Relaxed structures: Zn0.3125Cd0.6875Te/Zn0.3125Cd0.5Mg0.1875Te on Zn0.375Cd0.625Te(001)

Each layer is strained to the substrate's lattice, and an alloy is one quasirandom cell.

Bulk Zn0.3125Cd0.5Mg0.1875Te, strained in its (001) plane (8 Cd, 3 Mg, 16 Te and 5 Zn atoms), relaxed in r2SCAN+rVV10:
32
Lattice="8.9972 0 0 0 8.9972 0 0 0 12.7758" pbc="T T T"
Mg 8.973 4.498 0.847
Zn 4.503 0 0.864
Zn 8.993 0.004 0.876
Cd 4.5 4.488 0.86
Te 2.251 0.091 2.315
Te 6.747 8.938 2.339
Te 2.2 4.385 2.483
Te 6.782 4.591 2.52
Zn 2.229 2.187 3.957
Mg 6.775 2.219 3.965
Cd 2.224 6.789 3.956
Zn 6.766 6.821 3.95
Te 4.42 2.24 5.433
Te 0.084 2.137 5.531
Te 4.603 6.754 5.464
Te 8.891 6.851 5.553
Cd 4.51 0.007 7.13
Zn 8.996 -0.001 7.099
Cd 4.509 4.488 7.13
Cd 8.99 4.488 7.117
Te 6.864 0.048 8.676
Te 2.142 8.985 8.651
Te 2.249 4.498 8.807
Te 6.752 4.467 8.839
Cd 2.226 2.183 10.422
Mg 6.774 2.195 10.426
Cd 2.23 6.804 10.414
Cd 6.773 6.818 10.402
Te 4.531 2.13 12.06
Te 8.961 2.164 12.113
Te 0.008 6.837 12.131
Te 4.495 6.857 12.082

A superlattice of the two layers (25 Cd, 5 Mg, 48 Te and 18 Zn atoms), relaxed in r2SCAN:
96
Lattice="8.9972 0 0 0 8.9972 0 0 0 38.4435" pbc="T T T"
Zn 4.527 0.038 0.725
Zn 8.968 0.023 0.722
Cd 4.53 4.483 0.671
Zn 8.96 4.471 0.7
Te 2.251 8.984 2.126
Te 6.745 0.113 2.248
Te 2.149 4.519 2.185
Te 6.84 4.399 2.311
Cd 2.235 2.234 3.835
Zn 6.759 2.239 3.864
Cd 2.234 6.772 3.868
Cd 6.761 6.775 3.879
Te 8.905 2.241 5.44
Te 4.587 2.254 5.415
Te 4.482 6.748 5.56
Te 0.015 6.75 5.586
Cd 0.018 0.049 7.207
Cd 4.474 0.052 7.2
Cd 0.018 4.444 7.214
Cd 4.476 4.449 7.206
Te 6.752 0.004 8.861
Te 6.745 4.498 8.879
Te 2.237 0.116 8.95
Te 2.248 4.386 8.968
Cd 2.219 6.758 10.547
Zn 2.23 2.243 10.555
Cd 6.777 2.242 10.557
Cd 6.778 6.759 10.556
Te 4.403 2.169 12.088
Te 0.1 2.263 12.178
Te 4.506 6.841 12.212
Te 8.989 6.73 12.308
Zn 0.004 0.041 13.681
Zn 4.498 0.049 13.679
Zn 0.004 4.452 13.743
Cd 4.507 4.462 13.739
Te 2.252 0.019 15.118
Te 6.75 0.116 15.154
Te 6.854 4.382 15.328
Te 2.15 4.483 15.291
Zn 6.77 2.183 16.843
Cd 6.775 6.81 16.819
Cd 2.234 2.184 16.923
Cd 2.235 6.814 16.862
Te 4.63 2.14 18.438
Te 8.868 2.144 18.48
Te 4.51 6.836 18.521
Te 0.001 6.835 18.565
Zn 4.534 0.007 20.049
Mg 8.966 4.471 20.026
Zn 8.967 0.011 20.07
Cd 4.54 4.465 20.072
Te 2.255 0.111 21.49
Te 6.747 8.932 21.574
Te 2.204 4.372 21.662
Te 6.809 4.578 21.751
Cd 2.225 6.793 23.14
Zn 2.227 2.19 23.173
Mg 6.77 2.209 23.201
Zn 6.77 6.809 23.193
Te 4.415 2.238 24.671
Te 4.59 6.754 24.693
Te 0.084 2.137 24.767
Te 8.909 6.852 24.787
Zn 0.001 0.001 26.353
Cd 4.503 0.004 26.383
Cd 4.502 4.489 26.378
Cd 8.994 4.489 26.37
Te 6.862 0.044 27.943
Te 2.14 8.987 27.927
Te 2.249 4.497 28.076
Te 6.748 4.467 28.097
Cd 2.222 2.187 29.713
Mg 6.769 2.197 29.695
Cd 2.229 6.801 29.699
Cd 6.773 6.812 29.688
Te 4.534 2.128 31.355
Te 8.951 2.18 31.409
Te 0.009 6.818 31.429
Te 4.494 6.861 31.379
Zn 8.993 0.003 32.937
Cd 4.502 4.489 32.939
Zn 4.498 0.001 32.959
Mg 8.991 4.495 32.966
Te 2.231 0.088 34.417
Te 6.761 8.93 34.425
Te 2.225 4.401 34.608
Te 6.771 4.592 34.622
Mg 6.767 2.207 36.05
Zn 2.218 2.187 36.073
Cd 2.216 6.806 36.113
Zn 6.766 6.824 36.069
Te 4.427 2.132 37.55
Te 4.616 6.88 37.617
Te 0.058 2.228 37.651
Te 8.867 6.768 37.714
